Relaxed crystal structures

ZnTi2O4 (R3m), relaxed in r2SCAN:
{"group": "R3m", "cell": {"a": 6.023, "c": 14.487}, "sites": [["Zn", "3a", 0, 0, 0], ["Zn", "3a", 0, 0, 0.2465], ["Ti", "3a", 0, 0, 0.6129], ["Ti", "9b", 0.1663, 0.8337, 0.4551], ["O", "3a", 0, 0, 0.381], ["O", "3a", 0, 0, 0.8622], ["O", "9b", 0.1526, 0.8474, 0.7053], ["O", "9b", 0.1738, 0.8262, 0.2]]}

LiZnTi4O8 (F-43m), relaxed in r2SCAN:
{"group": "F-43m", "cell": {"a": 8.418}, "sites": [["Zn", "4a", 0, 0, 0], ["Li", "4c", 0.25, 0.25, 0.25], ["Ti", "16e", 0.6225, 0.6225, 0.6225], ["O", "16e", 0.3856, 0.3856, 0.3856], ["O", "16e", 0.8652, 0.8652, 0.8652]]}

Ba5LaZn2Ta4O18 (P3), relaxed in r2SCAN:
{"group": "P3", "cell": {"a": 5.78, "c": 14.102}, "sites": [["Ba", "1a", 0, 0, 0], ["Ba", "1a", 0, 0, 0.4999], ["Ba", "1c", "2/3", "1/3", 0.1697], ["La", "1b", "1/3", "2/3", 0.3269], ["Ba", "1c", "2/3", "1/3", 0.6691], ["Ba", "1b", "1/3", "2/3", 0.8284], ["Zn", "1a", 0, 0, 0.2499], ["Zn", "1a", 0, 0, 0.7482], ["Ta", "1b", "1/3", "2/3", 0.0875], ["Ta", "1c", "2/3", "1/3", 0.4132], ["Ta", "1b", "1/3", "2/3", 0.5842], ["Ta", "1c", "2/3", "1/3", 0.9131], ["O", "3d", 0.5069, -0.0003, 0.0026], ["O", "3d", 0.1941, 0.8427, 0.1688], ["O", "3d", 0.7647, 0.1098, 0.3351], ["O", "3d", 0.4752, -0.0045, 0.4943], ["O", "3d", 0.1595, 0.8167, 0.6597], ["O", "3d", 0.834, 0.1772, 0.8389]]}

Ba6Zn2Ta3WO18 (I4/mmm), relaxed in r2SCAN:
{"group": "I4/mmm", "cell": {"a": 5.766, "c": 24.76}, "sites": [["Ba", "4d", 0, 0.5, 0.25], ["Ba", "8g", 0, 0.5, 0.0882], ["W", "2a", 0, 0, 0], ["Ta", "2b", 0, 0, 0.5], ["Ta", "4e", 0, 0, 0.1716], ["Zn", "4e", 0, 0, 0.3358], ["O", "8h", 0.2483, 0.2483, 0], ["O", "16m", 0.2402, 0.2402, 0.1643], ["O", "4e", 0, 0, 0.0768], ["O", "4e", 0, 0, 0.2478], ["O", "4e", 0, 0, 0.422]]}

Ba8LaZn3Ta6O27 (P-31m), relaxed in r2SCAN:
{"group": "P-31m", "cell": {"a": 9.988, "c": 7.11}, "sites": [["Ba", "2c", "1/3", "2/3", 0], ["Ba", "6k", 0.3338, 0, 0.3399], ["La", "1a", 0, 0, 0], ["Zn", "1b", 0, 0, 0.5], ["Zn", "2d", "1/3", "2/3", 0.5], ["Ta", "6k", 0.3325, 0, 0.8264], ["O", "3f", 0.5, 0, 0], ["O", "6i", 0.163, 0.837, 0], ["O", "6k", 0.165, 0, 0.6866], ["O", "12l", 0.1625, 0.4924, 0.6763]]}

Ba8AcZn3Ta6O27 (P-31m), relaxed in r2SCAN:
{"group": "P-31m", "cell": {"a": 10.011, "c": 7.111}, "sites": [["Ba", "2c", "1/3", "2/3", 0], ["Ba", "6k", 0.3338, 0, 0.3402], ["Ac", "1a", 0, 0, 0], ["Zn", "1b", 0, 0, 0.5], ["Zn", "2d", "1/3", "2/3", 0.5], ["Ta", "6k", 0.3337, 0, 0.826], ["O", "3f", 0.5, 0, 0], ["O", "6i", 0.1636, 0.8364, 0], ["O", "6k", 0.1667, 0, 0.6846], ["O", "12l", 0.1623, 0.4933, 0.6763]]}

Ba5AcZn2Ta4O18 (P2/m), relaxed in r2SCAN:
{"group": "P2/m", "cell": {"a": 10.002, "b": 5.782, "c": 7.109, "beta": 89.97}, "sites": [["Ac", "1a", 0, 0, 0], ["Ba", "1e", 0.5, 0.5, 0], ["Ba", "2m", 0.3341, 0, 0.6591], ["Ba", "2n", 0.8327, 0.5, 0.6583], ["Zn", "1c", 0, 0, 0.5], ["Zn", "1h", 0.5, 0.5, 0.5], ["Ta", "2m", 0.334, 0, 0.174], ["Ta", "2n", 0.8326, 0.5, 0.1722], ["O", "4o", 0.2446, 0.2467, 0.0008], ["O", "1b", 0, 0.5, 0], ["O", "1d", 0.5, 0, 0], ["O", "2m", 0.1665, 0, 0.3162], ["O", "4o", 0.9179, 0.2517, 0.3149], ["O", "2n", 0.6725, 0.5, 0.3236], ["O", "4o", 0.4125, 0.7566, 0.3244]]}
